Relaxed crystal structures

Y4ZnS3 (I4/mmm), relaxed in r2SCAN:
{"group": "I4/mmm", "cell": {"a": 5.617, "c": 11.207}, "sites": [["Y", "4c", 0, 0.5, 0], ["Y", "4e", 0, 0, 0.2531], ["Zn", "2a", 0, 0, 0], ["S", "2b", 0, 0, 0.5], ["S", "4d", 0, 0.5, 0.25]]}

Y4ZnS3 (R-3m), relaxed in r2SCAN:
{"group": "R-3m", "cell": {"a": 3.887, "c": 40.499}, "sites": [["Zn", "3a", 0, 0, 0], ["Y", "6c", 0, 0, 0.1262], ["Y", "6c", 0, 0, 0.3801], ["S", "6c", 0, 0, 0.2461], ["S", "3b", 0, 0, 0.5]]}

Y3ZnS2 (Immm), relaxed in r2SCAN:
{"group": "Immm", "cell": {"a": 3.884, "b": 5.649, "c": 12.241}, "sites": [["Y", "2a", 0, 0, 0], ["Y", "4i", 0, 0, 0.3269], ["Zn", "2d", 0.5, 0, 0.5], ["S", "4j", 0.5, 0, 0.1661]]}

Y3ZnS2 (Cmcm), relaxed in r2SCAN:
{"group": "Cmcm", "cell": {"a": 3.929, "b": 33.711, "c": 3.977}, "sites": [["Y", "4c", 0, 0.049, 0.25], ["S", "4c", 0, 0.1293, 0.25], ["Y", "4c", 0, 0.2087, 0.25], ["S", "4c", 0, 0.2917, 0.25], ["Y", "4c", 0, 0.376, 0.25], ["Zn", "4c", 0, 0.4749, 0.25]]}

Sc2ZnS (Cmcm), relaxed in r2SCAN:
{"group": "Cmcm", "cell": {"a": 3.701, "b": 20.879, "c": 3.826}, "sites": [["Sc", "4c", 0, 0.072, 0.25], ["Sc", "4c", 0, 0.3164, 0.25], ["Zn", "4c", 0, 0.4596, 0.25], ["S", "4c", 0, 0.1929, 0.25]]}

Sc2ZnS (P63/mmc), relaxed in r2SCAN:
{"group": "P6_3/mmc", "cell": {"a": 3.566, "c": 14.052}, "sites": [["S", "2a", 0, 0, 0], ["Zn", "2d", "1/3", "2/3", 0.75], ["Sc", "4f", "1/3", "2/3", 0.1109]]}

Sc2ZnS (R-3m), relaxed in r2SCAN:
{"group": "R-3m", "cell": {"a": 3.569, "c": 20.68}, "sites": [["Zn", "3a", 0, 0, 0], ["Sc", "6c", 0, 0, 0.2415], ["S", "3b", 0, 0, 0.5]]}
